Relaxed structures from a DFT study of one N2 molecule in organosilicate glass (SiCOH) with two methyl groups to three Si (modelled as Si27C18O45H54)

They can include metastable forms, forms that only their symmetry keeps from distorting, and reference structures, such as a clean host or a free molecule. Many lattices were held, and may come from another functional. Learned potentials proposed many of the starting structures, and made any amorphous part.

A cell of the film with one added N2 (18 C, 54 H, 2 N, 45 O and 27 Si atoms), relaxed in r2SCAN+rVV10:
146
Lattice="12.0639 -0.3809 0.3076 -0.384 12.4813 -0.1706 0.303 -0.1637 11.7878" pbc="T T T"
Si 1.267 9 0.061
Si 6.647 0.576 0.218
O 5.408 1.619 0.182
Si 3.909 2.229 0.172
H 4.847 11.019 0.189
O 10.923 5.713 0.287
H 6.579 10.64 0.315
C 11.938 3.045 0.461
O 8.908 8.864 0.502
Si 7.475 5.063 0.584
C 5.802 11.363 0.592
O 2.872 1.111 0.744
O 11.457 11.842 0.658
H 0.422 2.727 0.795
O 0.131 9.768 0.947
O 8.313 3.746 1.067
O 2.192 8.159 1.093
O 3.831 3.452 1.237
O 5.992 4.925 1.211
O 8.118 6.419 1.161
O 7.746 1.134 1.276
Si 11.723 4.683 1.272
O 1.105 5.728 1.264
O 3.676 6.07 1.469
Si -0.062 11.262 1.537
Si 8.577 7.86 1.744
H 5.737 11.337 1.684
Si 4.536 4.762 1.845
Si 2.244 6.72 1.814
Si 8.235 2.447 2.033
O 1.384 11.775 2.061
Si 2.563 0.709 2.297
H 10.911 7.41 2.332
O 7.301 8.553 2.512
O 9.728 2.193 2.632
O 10.916 4.554 2.684
C 10 7.661 2.879
H 4.87 1.272 2.987
O 1.579 1.832 2.957
O 10.959 10.903 3.069
H 4.146 12.025 3.054
C 4.106 0.549 3.295
O 7.249 2.738 3.301
O 2.075 6.895 3.408
H 10.19 8.591 3.417
O 4.609 4.62 3.466
Si 10.413 3.321 3.596
H 9.813 6.868 3.607
O 5.655 6.989 3.864
Si 6.623 8.292 3.948
H 3.894 0.751 4.348
H 9.12 0.301 4.369
Si 0.759 2.006 4.357
O 11.63 2.691 4.415
O 5.67 9.538 4.386
Si 5.429 5.534 4.526
O 3.026 9.1 4.541
O 9.25 3.808 4.629
H 8.331 11.106 4.602
Si 10.755 11.454 4.593
Si 7.652 3.462 4.714
Si 1.948 7.882 4.669
O 6.864 4.871 4.834
O 0.454 8.461 4.775
C 9.003 11.938 4.842
O 7.793 8.036 5.022
O 12.164 0.2 5.064
H 2.358 3.541 5.398
Si 4.373 9.494 5.38
O 11.173 10.293 5.632
H 3.412 11.715 5.642
C 1.832 2.633 5.713
N 11.825 5.245 5.801
O 4.606 5.676 5.913
H 2.58 1.893 6.019
H 6.126 2.123 6.032
O 2.335 7.052 6.023
H 9.219 -0.277 6.061
C 7.18 2.409 6.142
H 7.771 1.492 6.211
O 10.157 7.949 6.236
Si 11.529 8.812 6.157
C 4.119 11.114 6.218
H 5.05 11.677 6.324
N 11.038 5.003 6.548
Si 8.548 8.007 6.456
O 4.614 8.282 6.472
H 1.228 2.878 6.594
Si 3.812 6.866 6.703
H 8.352 5.624 6.965
H 7.272 2.966 7.08
O 8.165 9.414 7.181
H 3.695 10.961 7.215
H 1.23 9.957 7.329
C 8.053 6.554 7.457
C 0.333 9.339 7.466
H 6.971 6.519 7.62
H 0.654 8.37 7.856
H 0.464 6.221 8.226
H 8.955 2.175 8.277
H 8.552 6.601 8.429
H 5.518 9.389 8.437
H 0.294 -0.027 8.541
H 10.625 1.64 8.509
C 3.687 6.454 8.485
H 11.776 9.441 8.532
H 3.29 5.443 8.617
Si 7.867 10.058 8.633
O 8.604 11.517 8.633
H 5.652 11.145 8.659
C 9.669 1.809 9.017
H 4.672 6.492 8.963
H 3.026 7.149 9.013
C 6.061 10.179 8.966
H 11.383 4.628 9.125
C 0.125 5.685 9.115
H 0.964 5.075 9.468
H 1.271 12.153 9.466
C 0.662 0.123 9.563
H 3.742 1.734 9.573
H 0.776 1.199 9.733
H 9.818 2.598 9.764
O 8.527 9.103 9.781
Si 9.094 0.277 9.855
H 4.507 3.302 9.871
H 2.077 10.191 9.892
H 5.876 10.064 10.036
H 8.712 4.981 10.108
H 2.787 3.074 10.229
H 7.25 3.982 10.165
H 7.128 5.755 10.171
C 3.767 2.591 10.254
O 10.406 7.366 10.334
O 7.625 0.468 10.526
C 7.709 4.904 10.539
H 3.544 9.476 10.566
O 10.866 9.96 10.64
Si 11.667 6.433 10.774
Si 9.754 8.786 10.776
C 2.601 9.969 10.827
O 0.844 7.784 10.851
Si 11.164 11.538 10.943
O 10.143 -0.127 11.038
H 0.739 3.377 11.009
H 2.832 10.913 11.33
H 11.276 2.425 12.009

A cell of the film with one added N2 (18 C, 54 H, 2 N, 45 O and 27 Si atoms), relaxed in r2SCAN+rVV10:
146
Lattice="12.0639 -0.3809 0.3076 -0.384 12.4813 -0.1706 0.303 -0.1637 11.7878" pbc="T T T"
N 5.317 8.174 0.133
O 5.461 1.648 0.247
H 6.696 10.709 0.248
H 4.962 11.086 0.187
Si 6.739 0.654 0.289
Si 3.948 2.223 0.272
H 10.9 2.443 0.277
C 11.873 2.939 0.333
H 0.48 2.661 0.588
Si 7.489 5.044 0.637
O 8.872 8.951 0.602
C 5.927 11.412 0.587
O 11.603 11.767 0.625
O 2.928 1.064 0.791
O 2.256 7.995 0.808
O 0.229 9.661 0.874
O 1.207 5.574 0.959
Si 11.766 4.601 1.113
O 8.044 6.489 1.086
O 8.409 3.827 1.227
O 6.021 4.866 1.289
O 7.807 1.216 1.379
O 3.859 3.386 1.403
Si 0.038 11.145 1.491
O 3.713 6.005 1.599
Si 2.227 6.616 1.642
H 5.884 11.319 1.677
Si 8.543 7.87 1.782
Si 4.584 4.704 1.969
O 1.468 11.658 2.061
Si 8.334 2.503 2.159
Si 2.592 0.622 2.33
H 10.87 7.3 2.296
O 11.093 4.557 2.598
O 7.308 8.54 2.629
O 9.838 2.24 2.731
C 9.982 7.572 2.87
O 1.551 1.694 2.986
O 11.021 10.759 2.988
H 4.23 12.01 3.049
H 4.845 1.285 3.085
O 1.782 6.873 3.17
C 4.127 0.5 3.346
H 10.223 8.48 3.426
O 7.384 2.775 3.454
Si 10.565 3.418 3.612
O 4.711 4.555 3.583
H 9.785 6.77 3.587
O 5.729 6.918 3.979
H 8.933 0.014 4.096
Si 6.635 8.262 4.064
H 8.28 10.768 4.188
H 3.897 0.624 4.407
Si 0.7 1.914 4.361
O 3.01 8.913 4.355
O 11.781 2.811 4.46
Si 1.854 7.772 4.497
O 5.625 9.468 4.484
Si 10.64 11.342 4.463
O 9.414 4.01 4.611
C 8.831 11.642 4.551
Si 5.5 5.473 4.659
O 0.417 8.444 4.732
Si 7.858 3.525 4.831
O 11.864 0.215 4.946
O 6.931 4.837 5.038
O 7.801 8.064 5.153
Si 4.23 9.392 5.333
H 2.477 3.094 5.57
O 11.107 10.257 5.572
H 2.923 11.43 5.622
H 8.517 11.827 5.582
C 1.786 2.276 5.804
O 2.259 6.84 5.776
O 4.619 5.621 6.006
H 4.63 11.748 5.982
H 2.373 1.404 6.109
Si 11.524 8.799 6.13
C 3.821 11.021 6.096
H 6.663 1.911 6.188
H 8.407 1.646 6.345
C 7.633 2.415 6.276
O 10.19 7.885 6.296
O 4.38 8.228 6.489
Si 3.645 6.767 6.646
Si 8.594 8.023 6.567
H 1.176 2.583 6.66
H 7.62 2.992 7.205
H 8.37 5.669 7.182
H 3.616 10.901 7.164
O 8.326 9.461 7.282
H 1.182 10.116 7.269
C 0.376 9.385 7.407
C 8.048 6.62 7.616
H 6.958 6.588 7.726
H 0.83 8.446 7.739
H 5.776 11.164 8.06
H 12.014 5.997 8.274
C 3.335 6.355 8.404
H 0.242 -0.079 8.506
H 10.726 1.662 8.527
H 9.105 2.368 8.521
H 2.944 5.336 8.487
H 11.798 9.368 8.522
H 5.562 9.463 8.499
H 8.495 6.714 8.61
Si 7.906 10.17 8.672
O 8.673 11.614 8.698
C 6.085 10.387 8.765
H 10.883 4.817 8.934
H 2.616 7.035 8.871
H 0.543 5.066 8.996
H 4.268 6.401 8.976
C 9.85 1.878 9.148
C 11.786 5.396 9.159
H 1.27 12.093 9.364
C 0.662 0.071 9.507
H 0.797 1.146 9.665
H 3.753 1.887 9.654
H 2.018 10.164 9.744
H 5.765 10.695 9.762
Si 9.199 0.353 9.941
H 10.153 2.587 9.927
O 8.413 9.248 9.921
H 4.512 3.436 10.059
H 8.691 4.816 10.142
H 7.027 5.41 10.142
H 3.494 9.374 10.3
C 3.784 2.69 10.398
H 2.801 3.169 10.43
H 7.353 3.677 10.36
O 10.232 7.393 10.41
O 7.738 0.606 10.608
C 7.706 4.687 10.6
C 2.582 9.877 10.636
Si 11.519 6.425 10.663
O 0.748 7.738 10.677
O 10.847 9.942 10.656
H 0.503 3.252 10.794
N 5.781 7.664 10.876
Si 9.668 8.846 10.856
Si 11.219 11.507 10.947
O 10.217 -0.119 11.129
H 2.868 10.785 11.177
Si 1.576 8.729 11.666
O 11.224 5.471 11.955

A cell of the film with one added N2 (18 C, 54 H, 2 N, 45 O and 27 Si atoms), relaxed in r2SCAN+rVV10:
146
Lattice="12.0639 -0.3809 0.3076 -0.384 12.4813 -0.1706 0.303 -0.1637 11.7878" pbc="T T T"
Si 1.33 9 -0.069
H 10.984 2.517 0.317
C 11.955 3.02 0.325
Si 6.695 0.621 0.448
O 5.453 1.663 0.414
Si 3.952 2.275 0.396
H 4.888 11.071 0.362
H 6.614 10.681 0.489
H 0.59 2.753 0.559
O 8.911 8.962 0.647
Si 7.479 5.093 0.659
O 11.665 11.859 0.664
C 5.842 11.399 0.787
O 2.306 8.088 0.855
O 0.282 9.754 0.934
O 2.904 1.165 0.953
O 1.288 5.657 0.983
O 8.356 3.778 1.092
Si 11.85 4.687 1.091
O 8.185 6.46 1.134
O 6.066 4.978 1.434
O 7.811 1.18 1.494
O 3.885 3.506 1.452
Si 0.053 11.234 1.549
O 3.76 6.121 1.733
Si 2.266 6.716 1.703
Si 8.611 7.868 1.822
H 5.761 11.336 1.877
Si 8.32 2.547 2.146
Si 4.613 4.797 2.071
O 1.443 11.757 2.203
H 10.949 7.377 2.357
Si 2.548 0.731 2.486
O 11.134 4.655 2.552
O 9.83 2.358 2.736
O 7.335 8.478 2.652
C 10.052 7.634 2.924
O 10.977 10.833 2.989
O 1.482 1.794 3.113
H 4.779 1.44 3.237
O 1.753 6.98 3.212
H 4.189 12.169 3.263
O 7.367 2.908 3.418
C 4.07 0.655 3.524
H 10.265 8.557 3.464
Si 10.547 3.569 3.581
O 4.712 4.588 3.681
H 9.874 6.838 3.652
H 8.78 -0.055 4.027
O 5.879 6.862 4.132
Si 6.714 8.248 4.119
H 8.243 10.681 4.052
Si 0.551 2.012 4.434
O 3.056 8.976 4.38
Si 10.534 11.411 4.448
O 11.709 2.962 4.506
O 9.37 4.242 4.497
Si 1.863 7.877 4.54
O 5.677 9.445 4.491
C 8.707 11.577 4.474
H 3.836 0.819 4.579
Si 7.911 3.551 4.822
Si 5.509 5.444 4.8
O 0.453 8.603 4.779
O 11.631 0.357 4.916
O 7.913 8.165 5.186
O 6.847 4.681 5.284
Si 4.291 9.431 5.352
H 8.326 11.71 5.49
O 11.077 10.385 5.582
H 3.057 11.517 5.636
H 2.259 3.101 5.808
O 2.247 6.946 5.829
H 9.064 1.753 6.03
C 1.548 2.281 5.956
H 4.769 11.776 5.999
H 7.31 1.514 6.061
C 8.101 2.267 6.121
O 4.567 5.661 6.093
C 3.938 11.075 6.109
H 2.11 1.388 6.246
Si 11.557 8.959 6.174
O 10.258 8.01 6.403
O 4.41 8.28 6.522
Si 8.654 8.129 6.628
Si 3.628 6.847 6.705
H 0.892 2.548 6.792
N 4.826 2.349 6.988
H 8.054 2.729 7.109
H 8.412 5.765 7.21
H 3.727 10.956 7.176
O 8.339 9.56 7.34
H 1.222 10.343 7.272
C 0.43 9.602 7.431
N 5.306 3.112 7.639
H 7.001 6.683 7.749
C 8.092 6.714 7.65
H 0.901 8.675 7.774
H 0.02 6.529 7.942
H 5.763 11.27 8.25
C 3.334 6.486 8.477
H 5.589 9.53 8.537
H 11.853 9.584 8.548
H 2.969 5.462 8.607
H 8.528 6.796 8.65
H 10.474 1.914 8.652
Si 7.927 10.249 8.743
O 8.686 11.699 8.787
H 12.206 -0.305 8.866
H 8.828 2.525 8.89
H 10.963 4.96 8.916
H 0.628 5.205 8.948
H 2.612 7.167 8.936
C 6.104 10.438 8.872
H 4.278 6.57 9.028
C 11.871 5.537 9.131
H 1.212 12.165 9.321
C 9.661 2.019 9.379
C 0.622 0.176 9.539
H 0.8 1.24 9.726
H 3.765 1.812 9.796
H 2.11 10.279 9.806
H 5.806 10.648 9.902
O 8.448 9.312 9.975
Si 9.145 0.4 10.082
H 4.486 3.399 10.116
H 8.5 4.964 10.105
H 10.007 2.666 10.192
H 7.07 3.944 10.326
H 6.911 5.713 10.29
O 10.297 7.482 10.417
H 3.585 9.528 10.424
C 3.781 2.654 10.496
H 2.786 3.107 10.513
C 7.543 4.886 10.628
Si 11.603 6.537 10.653
O 0.812 7.866 10.702
C 2.646 10.007 10.721
O 10.868 10.028 10.732
O 7.669 0.506 10.754
H 0.537 3.325 10.768
Si 9.707 8.909 10.904
Si 11.228 11.596 11.011
O 10.215 -0.048 11.233
H 2.886 10.925 11.268
O 11.323 5.551 11.922
